Relaxed structures from a DFT study of these cases:
- the reaction Sn(OCH3)2* + CH3OH(g) → Sn(OCH3)3* + H* (on O) at a top Sn atom (originally bonded to 5 O) on bare rutile SnO2(110)
- a top Sn atom (originally bonded to 5 O) carrying 2 OCH3 (the surface has 2 H on its O atoms) on bare rutile SnO2(110)
- a top Sn atom (originally bonded to 5 O) carrying 3 OCH3 (the surface has 3 H on its O atoms) on bare rutile SnO2(110)

They can include metastable forms and reference structures, such as a clean host or a free molecule. Learned potentials proposed many of the starting structures, and made any amorphous part.

A slab (C3H12O99Sn48), relaxed in r2SCAN+rVV10 with the first 72 atoms held:
162
Lattice="11.7086 0 0 4.0184 10.9974 0 0 0 32.5" pbc="T T F"
O 7.163 0.916 6
O 9.784 2.749 6
O 12.405 4.582 6
O 3.318 6.415 6
O 5.939 8.248 6
O 8.56 10.081 6
Sn 5.852 0 7.164
Sn 8.473 1.833 7.164
Sn 11.095 3.666 7.164
Sn 13.716 5.498 7.164
Sn 4.628 7.331 7.164
Sn 7.25 9.164 7.164
O 9.682 0.104 7.285
O 4.644 1.728 7.286
O 12.303 1.937 7.285
O 7.265 3.561 7.286
O 3.216 3.77 7.285
O 9.886 5.394 7.286
O 5.837 5.603 7.285
O 12.507 7.226 7.286
O 8.458 7.436 7.285
O 3.42 9.059 7.286
O 11.079 9.269 7.285
O 6.041 10.892 7.286
Sn 11.706 0 7.57
Sn 2.619 1.833 7.57
Sn 5.24 3.666 7.57
Sn 7.861 5.498 7.57
Sn 10.482 7.331 7.57
Sn 13.104 9.164 7.57
O 7.163 0.916 8.616
O 9.784 2.749 8.616
O 12.405 4.582 8.616
O 3.318 6.415 8.616
O 5.939 8.248 8.616
O 8.56 10.08 8.616
O 11.706 0 9.556
O 2.619 1.833 9.556
O 5.24 3.666 9.556
O 7.861 5.499 9.556
O 10.482 7.332 9.556
O 13.103 9.165 9.556
Sn 7.163 0.916 10.634
Sn 9.784 2.749 10.634
Sn 12.405 4.582 10.634
Sn 3.317 6.415 10.634
Sn 5.939 8.248 10.634
Sn 8.56 10.081 10.634
O 9.226 0.756 10.745
O 5.099 1.077 10.744
O 11.847 2.589 10.745
O 7.72 2.91 10.744
O 2.76 4.421 10.745
O 10.341 4.743 10.744
O 5.381 6.254 10.745
O 12.962 6.576 10.744
O 8.002 8.087 10.745
O 3.875 8.409 10.744
O 10.623 9.92 10.745
O 6.496 10.242 10.744
Sn 1.308 0.916 10.898
Sn 3.929 2.749 10.898
Sn 6.551 4.582 10.898
Sn 9.172 6.415 10.898
Sn 11.793 8.248 10.898
Sn 14.414 10.081 10.898
O 11.706 0 12.166
O 2.619 1.833 12.166
O 5.24 3.666 12.166
O 7.861 5.498 12.166
O 10.482 7.331 12.166
O 13.104 9.164 12.166
O 7.184 0.93 12.722
O 9.787 2.748 12.745
O 12.38 4.578 12.735
O 3.315 6.412 12.719
O 5.936 8.246 12.72
O 8.558 10.081 12.712
Sn 5.864 0.003 13.965
Sn 2.007 5.489 13.982
Sn 4.622 7.329 13.999
Sn 7.248 9.16 13.985
O 9.642 0.151 14.144
O 4.687 1.675 14.132
Sn 8.489 1.842 14.052
O 7.303 3.512 14.139
Sn 11.073 3.658 14.051
O 5.794 5.663 14.122
O 8.421 7.493 14.141
O 3.459 9.003 14.122
O 11.047 9.321 14.133
O 6.079 10.834 14.137
Sn 11.7 0.002 14.234
Sn 2.636 1.813 14.232
O 12.283 1.994 14.172
Sn 5.244 3.67 14.234
O 3.174 3.812 14.151
O 9.932 5.355 14.176
Sn 7.86 5.498 14.238
O 12.534 7.153 14.157
Sn 13.109 9.154 14.237
Sn 10.48 7.34 14.254
O 7.136 0.909 15.316
O 3.294 6.419 15.333
O 5.932 8.252 15.33
O 8.558 10.09 15.305
O 9.79 2.761 15.411
O 12.438 4.568 15.367
H 12.827 3.882 15.943
O 5.227 3.712 16.244
O 7.825 5.525 16.246
O 13.134 9.115 16.25
O 4.015 10.979 16.24
O 2.658 1.815 16.27
O 10.454 7.422 16.29
Sn 7.163 0.948 17.303
Sn 3.24 6.392 17.325
Sn 5.904 8.251 17.318
Sn 8.543 10.099 17.287
O 9.17 0.797 17.471
Sn 9.839 2.809 17.495
O 11.97 2.768 17.49
O 7.712 2.876 17.516
O 10.458 4.804 17.539
Sn 1.252 0.952 17.615
O 5.11 1.046 17.577
Sn 3.945 2.815 17.627
O 2.674 4.474 17.636
O 5.304 6.311 17.598
Sn 9.155 6.394 17.622
O 7.948 8.156 17.579
O 3.877 8.36 17.604
O 10.568 9.993 17.582
O 6.511 10.215 17.581
Sn 6.55 4.59 17.731
Sn 11.822 8.285 17.662
Sn 14.391 10.115 17.714
O 12.977 6.533 17.816
Sn 12.312 4.601 18.514
O 11.707 0.051 18.852
O 2.678 1.76 18.885
O 5.222 3.66 18.883
O 7.852 5.563 18.866
O 10.387 7.472 18.893
O 13.044 9.251 18.883
H 2.184 2.475 19.485
O 10.027 2.946 19.459
H 10.894 6.751 19.524
O 1.508 3.58 20.033
O 11.582 5.737 20.064
H 8.357 1.947 20.208
H 9.903 1.048 20.311
C 9.442 2.038 20.367
H 3.391 4.388 20.458
C 2.397 4.282 20.909
H 9.828 5.039 20.945
C 10.883 5.187 21.186
H 1.995 5.266 21.158
H 9.585 2.432 21.377
H 11.318 4.229 21.468
H 2.49 3.698 21.827
H 10.985 5.893 22.014

A slab (C3H12O99Sn48), relaxed in r2SCAN+rVV10 with the first 72 atoms held:
162
Lattice="11.7086 0 0 4.0184 10.9974 0 0 0 32.5" pbc="T T F"
O 7.163 0.916 6
O 9.784 2.749 6
O 12.405 4.582 6
O 3.318 6.415 6
O 5.939 8.248 6
O 8.56 10.081 6
Sn 5.852 0 7.164
Sn 8.473 1.833 7.164
Sn 11.095 3.666 7.164
Sn 13.716 5.498 7.164
Sn 4.628 7.331 7.164
Sn 7.25 9.164 7.164
O 9.682 0.104 7.285
O 4.644 1.728 7.286
O 12.303 1.937 7.285
O 7.265 3.561 7.286
O 3.216 3.77 7.285
O 9.886 5.394 7.286
O 5.837 5.603 7.285
O 12.507 7.226 7.286
O 8.458 7.436 7.285
O 3.42 9.059 7.286
O 11.079 9.269 7.285
O 6.041 10.892 7.286
Sn 11.706 0 7.57
Sn 2.619 1.833 7.57
Sn 5.24 3.666 7.57
Sn 7.861 5.498 7.57
Sn 10.482 7.331 7.57
Sn 13.104 9.164 7.57
O 7.163 0.916 8.616
O 9.784 2.749 8.616
O 12.405 4.582 8.616
O 3.318 6.415 8.616
O 5.939 8.248 8.616
O 8.56 10.08 8.616
O 11.706 0 9.556
O 2.619 1.833 9.556
O 5.24 3.666 9.556
O 7.861 5.499 9.556
O 10.482 7.332 9.556
O 13.103 9.165 9.556
Sn 7.163 0.916 10.634
Sn 9.784 2.749 10.634
Sn 12.405 4.582 10.634
Sn 3.317 6.415 10.634
Sn 5.939 8.248 10.634
Sn 8.56 10.081 10.634
O 9.226 0.756 10.745
O 5.099 1.077 10.744
O 11.847 2.589 10.745
O 7.72 2.91 10.744
O 2.76 4.421 10.745
O 10.341 4.743 10.744
O 5.381 6.254 10.745
O 12.962 6.576 10.744
O 8.002 8.087 10.745
O 3.875 8.409 10.744
O 10.623 9.92 10.745
O 6.496 10.242 10.744
Sn 1.308 0.916 10.898
Sn 3.929 2.749 10.898
Sn 6.551 4.582 10.898
Sn 9.172 6.415 10.898
Sn 11.793 8.248 10.898
Sn 14.414 10.081 10.898
O 11.706 0 12.166
O 2.619 1.833 12.166
O 5.24 3.666 12.166
O 7.861 5.498 12.166
O 10.482 7.331 12.166
O 13.104 9.164 12.166
O 7.166 0.918 12.72
O 9.788 2.75 12.719
O 12.417 4.604 12.735
O 3.317 6.412 12.746
O 5.918 8.233 12.722
O 8.56 10.082 12.712
Sn 5.856 0 13.985
Sn 8.477 1.838 13.999
Sn 11.104 3.662 13.982
Sn 7.242 9.155 13.965
O 9.641 0.165 14.122
O 4.685 1.672 14.137
O 7.305 3.505 14.122
Sn 2.021 5.516 14.05
O 5.807 5.657 14.144
Sn 4.614 7.32 14.052
O 8.419 7.484 14.133
O 3.453 9.007 14.139
O 11.038 9.323 14.14
O 6.076 10.834 14.131
Sn 2.631 1.811 14.233
O 12.277 1.991 14.152
Sn 5.24 3.673 14.234
O 3.169 3.809 14.172
O 9.946 5.344 14.156
Sn 7.87 5.49 14.237
O 12.528 7.171 14.175
Sn 13.105 9.166 14.238
Sn 15.719 10.994 14.234
Sn 10.475 7.337 14.253
O 7.161 0.924 15.33
O 9.788 2.773 15.332
O 5.953 8.272 15.316
O 8.552 10.086 15.306
O 12.407 4.548 15.365
O 3.305 6.413 15.412
H 12.921 3.956 15.947
O 11.668 0.025 16.244
O 5.257 3.66 16.24
O 7.899 5.453 16.25
O 13.092 9.209 16.246
O 2.624 1.788 16.271
O 10.406 7.39 16.289
Sn 7.171 0.951 17.318
Sn 9.832 2.814 17.324
Sn 5.909 8.259 17.304
Sn 8.548 10.104 17.287
O 2.544 4.366 17.481
O 5.362 6.321 17.466
Sn 3.241 6.381 17.494
O 12.863 6.487 17.535
O 3.909 8.402 17.528
O 9.199 0.847 17.6
Sn 1.242 0.925 17.625
O 5.119 1.055 17.583
O 11.827 2.687 17.632
Sn 3.915 2.816 17.616
O 7.766 2.892 17.605
O 7.952 8.165 17.584
Sn 11.818 8.257 17.621
O 10.578 9.996 17.579
O 6.521 10.22 17.578
Sn 6.527 4.615 17.714
Sn 9.127 6.401 17.662
Sn 14.406 10.084 17.731
O 10.377 4.714 17.816
Sn 12.418 4.677 18.513
O 0.007 0.019 18.882
O 2.666 1.752 18.886
O 5.191 3.685 18.852
O 7.801 5.585 18.884
O 10.382 7.471 18.892
O 13.05 9.189 18.867
H 2.166 2.459 19.485
O 3.058 6.199 19.455
H 10.887 6.748 19.525
O 1.35 3.476 20.033
O 11.599 5.753 20.063
H 4.986 5.953 20.219
H 4.31 7.609 20.337
H 11.637 1.991 20.432
C 4.073 6.536 20.376
C 12.083 2.878 20.895
H 12.849 7.148 20.975
H 11.302 3.597 21.15
C 12.344 6.206 21.197
H 3.703 6.315 21.382
H 13.09 5.464 21.478
H 12.591 2.573 21.812
H 11.637 6.343 22.02

A slab (C3H12O99Sn48), relaxed in r2SCAN+rVV10 with the first 72 atoms held:
162
Lattice="11.7086 0 0 4.0184 10.9974 0 0 0 32.5" pbc="T T F"
O 7.163 0.916 6
O 9.784 2.749 6
O 12.405 4.582 6
O 3.318 6.415 6
O 5.939 8.248 6
O 8.56 10.081 6
Sn 5.852 0 7.164
Sn 8.473 1.833 7.164
Sn 11.095 3.666 7.164
Sn 13.716 5.498 7.164
Sn 4.628 7.331 7.164
Sn 7.25 9.164 7.164
O 9.682 0.104 7.285
O 4.644 1.728 7.286
O 12.303 1.937 7.285
O 7.265 3.561 7.286
O 3.216 3.77 7.285
O 9.886 5.394 7.286
O 5.837 5.603 7.285
O 12.507 7.226 7.286
O 8.458 7.436 7.285
O 3.42 9.059 7.286
O 11.079 9.269 7.285
O 6.041 10.892 7.286
Sn 11.706 0 7.57
Sn 2.619 1.833 7.57
Sn 5.24 3.666 7.57
Sn 7.861 5.498 7.57
Sn 10.482 7.331 7.57
Sn 13.104 9.164 7.57
O 7.163 0.916 8.616
O 9.784 2.749 8.616
O 12.405 4.582 8.616
O 3.318 6.415 8.616
O 5.939 8.248 8.616
O 8.56 10.08 8.616
O 11.706 0 9.556
O 2.619 1.833 9.556
O 5.24 3.666 9.556
O 7.861 5.499 9.556
O 10.482 7.332 9.556
O 13.103 9.165 9.556
Sn 7.163 0.916 10.634
Sn 9.784 2.749 10.634
Sn 12.405 4.582 10.634
Sn 3.317 6.415 10.634
Sn 5.939 8.248 10.634
Sn 8.56 10.081 10.634
O 9.226 0.756 10.745
O 5.099 1.077 10.744
O 11.847 2.589 10.745
O 7.72 2.91 10.744
O 2.76 4.421 10.745
O 10.341 4.743 10.744
O 5.381 6.254 10.745
O 12.962 6.576 10.744
O 8.002 8.087 10.745
O 3.875 8.409 10.744
O 10.623 9.92 10.745
O 6.496 10.242 10.744
Sn 1.308 0.916 10.898
Sn 3.929 2.749 10.898
Sn 6.551 4.582 10.898
Sn 9.172 6.415 10.898
Sn 11.793 8.248 10.898
Sn 14.414 10.081 10.898
O 11.706 0 12.166
O 2.619 1.833 12.166
O 5.24 3.666 12.166
O 7.861 5.498 12.166
O 10.482 7.331 12.166
O 13.104 9.164 12.166
O 7.166 0.919 12.719
O 9.787 2.75 12.719
O 12.417 4.605 12.735
O 3.317 6.412 12.746
O 5.918 8.233 12.722
O 8.56 10.083 12.712
Sn 5.856 0 13.985
Sn 8.476 1.838 13.998
Sn 11.103 3.663 13.981
Sn 7.242 9.155 13.964
O 9.641 0.166 14.121
O 4.686 1.673 14.138
O 7.304 3.505 14.123
Sn 2.022 5.516 14.052
O 5.806 5.657 14.143
Sn 4.613 7.32 14.053
O 8.419 7.485 14.133
O 3.453 9.007 14.139
O 11.038 9.323 14.14
O 6.076 10.834 14.132
Sn 2.632 1.811 14.233
O 12.277 1.991 14.151
Sn 5.239 3.673 14.234
O 3.169 3.809 14.172
O 9.946 5.344 14.157
Sn 7.869 5.491 14.237
O 12.527 7.17 14.177
Sn 13.105 9.166 14.238
Sn 15.719 10.995 14.234
Sn 10.475 7.337 14.254
O 7.161 0.924 15.33
O 9.788 2.773 15.331
O 5.955 8.271 15.316
O 8.552 10.086 15.306
O 12.407 4.545 15.367
O 3.304 6.413 15.412
H 12.916 3.94 15.939
O 11.667 0.03 16.243
O 5.256 3.662 16.241
O 7.898 5.454 16.25
O 13.091 9.209 16.246
O 2.622 1.793 16.271
O 10.407 7.39 16.289
Sn 7.171 0.951 17.318
Sn 9.831 2.814 17.323
Sn 5.91 8.259 17.303
Sn 8.549 10.104 17.287
O 2.549 4.37 17.493
O 5.363 6.323 17.469
Sn 3.242 6.384 17.496
O 12.864 6.487 17.539
O 3.91 8.406 17.515
O 9.199 0.848 17.6
Sn 1.243 0.925 17.626
O 5.119 1.054 17.581
O 11.827 2.688 17.631
Sn 3.915 2.816 17.618
O 7.765 2.892 17.602
O 7.953 8.166 17.583
Sn 11.819 8.257 17.622
O 10.578 9.996 17.58
O 6.521 10.221 17.576
Sn 6.527 4.617 17.715
Sn 9.127 6.401 17.662
Sn 14.407 10.086 17.73
O 10.376 4.714 17.813
Sn 12.416 4.674 18.509
O 0.009 0.017 18.881
O 2.666 1.753 18.885
O 5.194 3.683 18.854
O 7.804 5.583 18.884
O 10.383 7.47 18.893
O 13.05 9.193 18.866
H 2.163 2.462 19.485
O 3.064 6.241 19.46
H 10.888 6.744 19.523
O 1.352 3.474 20.031
O 11.601 5.75 20.06
H 4.449 7.599 20.222
H 4.946 5.877 20.284
H 11.642 1.99 20.438
C 4.098 6.566 20.363
C 12.092 2.876 20.899
H 12.864 7.146 20.951
H 11.314 3.595 21.161
C 12.349 6.213 21.189
H 3.694 6.498 21.377
H 13.086 5.467 21.484
H 12.607 2.569 21.812
H 11.641 6.372 22.006

A slab (C3H12O99Sn48), relaxed in r2SCAN+rVV10 with the first 72 atoms held:
162
Lattice="11.7086 0 0 4.0184 10.9974 0 0 0 32.5" pbc="T T F"
O 7.163 0.916 6
O 9.784 2.749 6
O 12.405 4.582 6
O 3.318 6.415 6
O 5.939 8.248 6
O 8.56 10.081 6
Sn 5.852 0 7.164
Sn 8.473 1.833 7.164
Sn 11.095 3.666 7.164
Sn 13.716 5.498 7.164
Sn 4.628 7.331 7.164
Sn 7.25 9.164 7.164
O 9.682 0.104 7.285
O 4.644 1.728 7.286
O 12.303 1.937 7.285
O 7.265 3.561 7.286
O 3.216 3.77 7.285
O 9.886 5.394 7.286
O 5.837 5.603 7.285
O 12.507 7.226 7.286
O 8.458 7.436 7.285
O 3.42 9.059 7.286
O 11.079 9.269 7.285
O 6.041 10.892 7.286
Sn 11.706 0 7.57
Sn 2.619 1.833 7.57
Sn 5.24 3.666 7.57
Sn 7.861 5.498 7.57
Sn 10.482 7.331 7.57
Sn 13.104 9.164 7.57
O 7.163 0.916 8.616
O 9.784 2.749 8.616
O 12.405 4.582 8.616
O 3.318 6.415 8.616
O 5.939 8.248 8.616
O 8.56 10.08 8.616
O 11.706 0 9.556
O 2.619 1.833 9.556
O 5.24 3.666 9.556
O 7.861 5.499 9.556
O 10.482 7.332 9.556
O 13.103 9.165 9.556
Sn 7.163 0.916 10.634
Sn 9.784 2.749 10.634
Sn 12.405 4.582 10.634
Sn 3.317 6.415 10.634
Sn 5.939 8.248 10.634
Sn 8.56 10.081 10.634
O 9.226 0.756 10.745
O 5.099 1.077 10.744
O 11.847 2.589 10.745
O 7.72 2.91 10.744
O 2.76 4.421 10.745
O 10.341 4.743 10.744
O 5.381 6.254 10.745
O 12.962 6.576 10.744
O 8.002 8.087 10.745
O 3.875 8.409 10.744
O 10.623 9.92 10.745
O 6.496 10.242 10.744
Sn 1.308 0.916 10.898
Sn 3.929 2.749 10.898
Sn 6.551 4.582 10.898
Sn 9.172 6.415 10.898
Sn 11.793 8.248 10.898
Sn 14.414 10.081 10.898
O 11.706 0 12.166
O 2.619 1.833 12.166
O 5.24 3.666 12.166
O 7.861 5.498 12.166
O 10.482 7.331 12.166
O 13.104 9.164 12.166
O 7.157 0.939 12.724
O 9.777 2.778 12.724
O 3.3 6.416 12.743
O 5.918 8.232 12.73
O 8.547 10.099 12.718
O 12.424 4.589 12.753
Sn 5.853 0.007 13.986
Sn 8.485 1.84 14.004
Sn 11.084 3.683 14.023
Sn 4.606 7.324 14.042
Sn 7.231 9.164 13.98
O 9.645 0.166 14.086
O 12.269 2.003 14.139
Sn 2.017 5.515 14.079
O 5.789 5.648 14.114
O 8.413 7.506 14.106
O 11.037 9.338 14.115
O 6.061 10.83 14.116
Sn 11.693 0.015 14.249
O 4.684 1.681 14.168
Sn 2.607 1.82 14.218
O 7.307 3.511 14.157
Sn 5.245 3.672 14.222
O 3.182 3.806 14.196
O 9.912 5.363 14.166
Sn 7.85 5.515 14.214
O 12.53 7.191 14.189
Sn 10.469 7.356 14.243
O 3.457 9.017 14.167
Sn 13.105 9.18 14.238
O 7.168 0.908 15.34
O 9.821 2.682 15.346
O 8.554 10.085 15.322
O 12.401 4.559 15.363
O 3.358 6.386 15.395
O 5.952 8.252 15.351
O 2.631 1.659 16.231
H 12.099 5.043 16.161
O 7.748 5.601 16.207
O 13.075 9.329 16.241
O 11.678 0.05 16.276
O 5.312 3.633 16.266
O 10.382 7.478 16.268
Sn 7.229 0.895 17.326
O 10.264 4.73 17.295
Sn 5.918 8.215 17.342
Sn 8.569 10.056 17.3
Sn 9.87 2.837 17.36
O 2.707 4.319 17.43
O 12.947 6.565 17.351
Sn 3.929 2.693 17.451
Sn 3.193 6.354 17.477
O 5.152 1.03 17.616
O 7.722 2.861 17.617
Sn 6.591 4.622 17.634
O 5.32 6.271 17.625
Sn 9.167 6.356 17.597
O 7.973 8.124 17.646
Sn 11.879 8.222 17.587
O 3.909 8.346 17.593
O 10.585 9.961 17.649
O 6.553 10.193 17.65
Sn 1.249 0.908 17.702
O 9.239 0.869 17.666
Sn 14.428 10.078 17.745
O 11.811 2.635 17.991
O 2.566 2.039 18.807
O 5.196 3.651 18.885
O 7.855 5.516 18.858
O 10.547 7.245 18.874
O 13.065 9.183 18.869
O 4.093 10.886 18.924
Sn 1.504 3.97 19.107
H 11.089 6.45 19.242
H 4.687 4.278 19.43
O 2.971 5.658 19.474
O 11.717 5.172 19.718
H 10.553 3.522 20.309
H 13.774 7.309 20.386
H 9.838 5.124 20.546
C 10.773 4.559 20.598
C 2.814 6.543 20.599
H 3.771 7.026 20.811
O 1.752 3.503 21.012
H 0.97 1.554 21.089
H 2.714 1.683 21.365
C 1.754 2.183 21.525
H 2.509 5.946 21.457
H 11.15 4.543 21.622
H 1.572 2.258 22.601
